Relaxed structures: Fm-3m PbTe(110) on C2/m As2Te3(001)

5 cells of PbTe(110) on 5 of As2Te3(001), with [1-12] along [1-10]; the film is strained by +3.3% and −4.7% in the plane and −0.6% along its normal. The learned potential PET-MAD placed the film on the substrate, for up to three pairs of terminations. DFT then relaxed up to 6 Å on each side of the interface, with the rest of the substrate held and the rest of the film rigid, and the same atoms of each slab alone.

The interface (60 As, 50 Pb and 140 Te atoms), relaxed in r2SCAN+rVV10:
250
Lattice="2.0108 7.3267 0 -18.0974 7.3267 0 0 0 64.8" pbc="T T F"
As -14.061 6.978 6.522
As -10.04 6.978 6.522
As -6.018 6.978 6.522
As -1.996 6.978 6.522
As -16.072 14.304 6.522
Te -4.019 2.103 7.369
Te 0.003 2.103 7.369
Te -14.073 9.429 7.369
Te -10.051 9.429 7.369
Te -6.029 9.429 7.369
Te -12.051 5.908 7.959
Te -8.029 5.908 7.959
Te -4.008 5.908 7.959
Te 0.014 5.908 7.959
Te -14.062 13.234 7.959
As -2.014 1.299 9.338
As -16.09 8.626 9.338
As -12.068 8.626 9.338
As -8.047 8.626 9.338
As -4.025 8.626 9.338
Te -6.032 3.805 10.435
Te -2.01 3.805 10.435
Te -16.086 11.132 10.435
Te -12.064 11.132 10.435
Te -8.043 11.132 10.435
Te -0.002 0.297 11.091
Te -14.077 7.623 11.091
Te -10.056 7.623 11.091
Te -6.034 7.623 11.091
Te -2.012 7.623 11.091
As -4.022 2.824 12.187
As 0 2.824 12.187
As -14.076 10.151 12.187
As -10.054 10.151 12.187
As -6.033 10.151 12.187
Te -12.065 5.443 13.647
Te -8.043 5.442 13.647
Te -4.022 5.442 13.647
Te 0 5.442 13.647
Te -14.076 12.769 13.647
Te -2.011 1.92 14.118
Te -16.087 9.246 14.118
Te -12.065 9.246 14.118
Te -8.043 9.246 14.118
Te -4.022 9.246 14.118
As -10.054 4.353 15.145
As -6.032 4.353 15.145
As -2.011 4.353 15.145
As -16.087 11.68 15.145
As -12.065 11.68 15.145
As 0 0.545 16.398
As -14.076 7.871 16.398
As -10.054 7.871 16.398
As -6.032 7.871 16.398
As -2.011 7.871 16.398
Te -4.022 2.978 17.425
Te 0 2.978 17.425
Te -14.076 10.305 17.425
Te -10.054 10.305 17.425
Te -6.032 10.305 17.425
Te -16.087 6.782 17.896
Te -12.065 6.782 17.896
Te -8.043 6.782 17.896
Te -4.022 6.782 17.896
Te 0 6.782 17.896
As -2.011 2.074 19.356
As -16.087 9.4 19.356
As -12.065 9.4 19.356
As -8.043 9.4 19.356
As -4.022 9.4 19.356
Te -10.054 4.606 20.442
Te -6.032 4.606 20.442
Te -2.011 4.606 20.442
Te -16.087 11.932 20.442
Te -12.065 11.932 20.442
Te 0 1.101 21.091
Te -14.076 8.428 21.091
Te -10.054 8.428 21.091
Te -6.032 8.428 21.091
Te -2.011 8.428 21.091
As -8.043 3.634 22.177
As -4.022 3.634 22.177
As 0 3.634 22.177
As -14.076 10.96 22.177
As -10.054 10.96 22.177
Te -12.065 6.252 23.636
Te -8.043 6.252 23.636
Te -4.022 6.252 23.636
Te 0 6.252 23.636
Te -14.076 13.579 23.636
Te -6.032 2.729 24.108
Te -2.011 2.729 24.108
Te -16.087 10.056 24.108
Te -12.065 10.056 24.108
Te -8.043 10.056 24.108
As -10.054 5.162 25.134
As -6.032 5.162 25.134
As -2.011 5.162 25.134
As -16.087 12.489 25.134
As -12.065 12.489 25.134
As 0 1.354 26.388
As -14.076 8.681 26.388
As -10.054 8.681 26.388
As -6.032 8.681 26.388
As -2.011 8.681 26.388
Te -8.043 3.788 27.415
Te -4.022 3.788 27.415
Te 0 3.788 27.415
Te -14.076 11.114 27.415
Te -10.054 11.114 27.415
Te -16.087 7.591 27.886
Te -12.065 7.591 27.886
Te -8.043 7.591 27.886
Te -4.022 7.591 27.886
Te 0 7.591 27.886
As -6.032 2.883 29.346
As -2.011 2.883 29.346
As -16.087 10.21 29.346
As -12.065 10.21 29.346
As -8.043 10.21 29.346
Te -12.089 12.779 30.345
Te -9.976 5.406 30.397
Te -16.194 12.73 30.51
Te -2.015 5.342 30.619
Te -5.959 5.354 30.565
Te -6.036 9.177 31.047
Te -4.037 1.839 31.057
Te 0 1.899 31.106
Te -10.032 9.235 31.054
Te -14.05 9.291 31.094
As -9.989 11.74 32.115
As -13.954 11.873 32.117
As -8.055 4.305 32.224
As -4.126 4.291 32.278
As 0.02 4.386 32.272
Te -11.992 7.189 33.258
Te -16.047 7.242 33.382
Te -7.983 7.021 33.548
Te -0.135 7.092 33.695
Te -4.164 6.914 33.831
Te -8.14 10.865 34.025
Te -6.123 3.305 34.143
Te -12.017 11.056 34.062
Te -15.878 11.088 34.375
Te -1.943 3.434 34.517
As -10.113 6.062 34.782
As -13.99 6.247 34.807
As -16.04 13.601 35.102
As -6.103 5.728 35.192
As -1.975 5.956 35.359
Pb 0.376 2.957 36.775
Te -11.23 9.138 37.448
Pb -3.339 1.842 37.455
Te -15.723 7.758 37.542
Te -6.789 10.662 37.527
Te -4.337 4.723 37.569
Te 0.162 5.904 37.596
Pb -5.637 7.861 37.631
Pb -12.615 12.109 37.712
Pb -10.107 6.32 37.851
Te -1.215 2.389 39.637
Pb -13.44 8.461 39.592
Pb -9.076 9.879 39.603
Pb -6.653 3.979 39.695
Te -7.711 6.961 39.742
Te -3.397 8.356 39.704
Pb -15.738 14.244 39.708
Te -12.355 5.434 39.767
Pb -2.159 5.39 39.761
Te -14.659 11.301 39.811
Pb -3.208 1.772 42.079
Te -4.415 4.703 42.079
Pb -10.045 6.168 42.079
Te 0.009 6.168 42.079
Te -15.675 7.634 42.079
Pb -5.621 7.634 42.079
Te -11.251 9.099 42.079
Pb -16.882 10.565 42.079
Te -6.828 10.565 42.079
Pb -12.458 12.03 42.079
Te -0.996 2.505 44.366
Pb -6.627 3.97 44.366
Te -12.257 5.436 44.366
Pb -2.203 5.436 44.366
Te -7.833 6.901 44.366
Pb -13.463 8.367 44.366
Te -3.409 8.367 44.366
Pb -9.04 9.832 44.366
Te -14.67 11.297 44.366
Pb -15.876 14.228 44.366
Pb -3.208 1.772 46.653
Te -4.415 4.703 46.653
Pb -10.045 6.168 46.653
Te 0.009 6.168 46.653
Te -15.675 7.634 46.653
Pb -5.621 7.634 46.653
Te -11.251 9.099 46.653
Pb -16.882 10.565 46.653
Te -6.828 10.565 46.653
Pb -12.458 12.03 46.653
Te -0.996 2.505 48.94
Pb -6.627 3.97 48.94
Te -12.257 5.436 48.94
Pb -2.203 5.436 48.94
Te -7.833 6.901 48.94
Pb -13.463 8.367 48.94
Te -3.409 8.367 48.94
Pb -9.04 9.832 48.94
Te -14.67 11.297 48.94
Pb -15.876 14.228 48.94
Pb -3.208 1.772 51.227
Te -4.415 4.703 51.227
Pb -10.045 6.168 51.227
Te 0.009 6.168 51.227
Te -15.675 7.634 51.227
Pb -5.621 7.634 51.227
Te -11.251 9.099 51.227
Pb -16.882 10.565 51.227
Te -6.828 10.565 51.227
Pb -12.458 12.03 51.227
Te -0.996 2.505 53.514
Pb -6.627 3.97 53.514
Te -12.257 5.436 53.514
Pb -2.203 5.436 53.514
Te -7.833 6.901 53.514
Pb -13.463 8.367 53.514
Te -3.409 8.367 53.514
Pb -9.04 9.832 53.514
Te -14.67 11.297 53.514
Pb -15.876 14.228 53.514
Te -4.414 4.698 55.878
Te 0.009 6.163 55.878
Te -15.675 7.629 55.878
Te -11.251 9.094 55.878
Te -6.827 10.559 55.878
Pb -3.197 1.775 56.059
Pb -10.034 6.171 56.059
Pb -5.61 7.637 56.059
Pb -16.87 10.567 56.059
Pb -12.447 12.033 56.059
Pb -6.627 3.975 57.921
Pb -2.203 5.44 57.921
Pb -13.463 8.371 57.921
Pb -9.04 9.836 57.921
Pb -15.876 14.232 57.921
Te -0.99 2.505 58.155
Te -12.251 5.436 58.155
Te -7.827 6.901 58.155
Te -3.403 8.367 58.155
Te -14.664 11.297 58.155

The strained slab of Fm-3m PbTe(110) alone (50 Pb and 50 Te atoms), relaxed in r2SCAN+rVV10:
100
Lattice="2.0108 7.3267 0 -18.0974 7.3267 0 0 0 34.56" pbc="T T F"
Te -4.417 4.708 6.929
Te 0.007 6.172 6.929
Te -15.676 7.637 6.927
Te -11.253 9.102 6.927
Te -6.831 10.57 6.93
Pb -3.227 1.794 7.149
Pb -10.062 6.184 7.148
Pb -5.636 7.657 7.144
Pb -16.9 10.586 7.148
Pb -12.472 12.05 7.149
Pb -6.626 3.983 9.023
Pb -2.2 5.452 9.023
Pb -13.463 8.383 9.02
Pb -9.041 9.845 9.021
Pb -15.874 14.244 9.021
Te -1.009 2.511 9.188
Te -12.268 5.442 9.187
Te -7.844 6.906 9.188
Te -3.421 8.37 9.188
Te -14.682 11.304 9.188
Pb -3.218 1.783 11.557
Te -4.424 4.714 11.557
Pb -10.055 6.179 11.557
Te 0 6.179 11.557
Te -15.685 7.645 11.557
Pb -5.631 7.645 11.557
Te -11.261 9.11 11.557
Pb -16.891 10.575 11.557
Te -6.837 10.575 11.557
Pb -12.468 12.041 11.557
Te -1.006 2.516 13.844
Pb -6.636 3.981 13.844
Te -12.266 5.447 13.844
Pb -2.212 5.447 13.844
Te -7.843 6.912 13.844
Pb -13.473 8.377 13.844
Te -3.419 8.377 13.844
Pb -9.049 9.843 13.844
Te -14.679 11.308 13.844
Pb -15.886 14.239 13.844
Pb -3.218 1.783 16.131
Te -4.424 4.714 16.131
Pb -10.055 6.179 16.131
Te 0 6.179 16.131
Te -15.685 7.645 16.131
Pb -5.631 7.645 16.131
Te -11.261 9.11 16.131
Pb -16.891 10.575 16.131
Te -6.837 10.575 16.131
Pb -12.468 12.041 16.131
Te -1.006 2.516 18.418
Pb -6.636 3.981 18.418
Te -12.266 5.447 18.418
Pb -2.212 5.447 18.418
Te -7.843 6.912 18.418
Pb -13.473 8.377 18.418
Te -3.419 8.377 18.418
Pb -9.049 9.843 18.418
Te -14.679 11.308 18.418
Pb -15.886 14.239 18.418
Pb -3.218 1.783 20.704
Te -4.424 4.714 20.704
Pb -10.055 6.179 20.704
Te 0 6.179 20.704
Te -15.685 7.645 20.704
Pb -5.631 7.645 20.704
Te -11.261 9.11 20.704
Pb -16.891 10.575 20.704
Te -6.837 10.575 20.704
Pb -12.468 12.041 20.704
Te -1.006 2.516 22.991
Pb -6.636 3.981 22.991
Te -12.266 5.447 22.991
Pb -2.212 5.447 22.991
Te -7.843 6.912 22.991
Pb -13.473 8.377 22.991
Te -3.419 8.377 22.991
Pb -9.049 9.843 22.991
Te -14.679 11.308 22.991
Pb -15.886 14.239 22.991
Te -4.424 4.709 25.356
Te 0 6.174 25.356
Te -15.685 7.639 25.356
Te -11.261 9.105 25.356
Te -6.837 10.57 25.356
Pb -3.207 1.786 25.536
Pb -10.043 6.182 25.536
Pb -5.62 7.647 25.536
Pb -16.88 10.578 25.536
Pb -12.456 12.043 25.536
Pb -6.636 3.985 27.398
Pb -2.212 5.451 27.398
Pb -13.473 8.381 27.398
Pb -9.049 9.847 27.398
Pb -15.886 14.243 27.398
Te -1 2.516 27.633
Te -12.26 5.447 27.633
Te -7.836 6.912 27.633
Te -3.413 8.377 27.633
Te -14.673 11.308 27.633
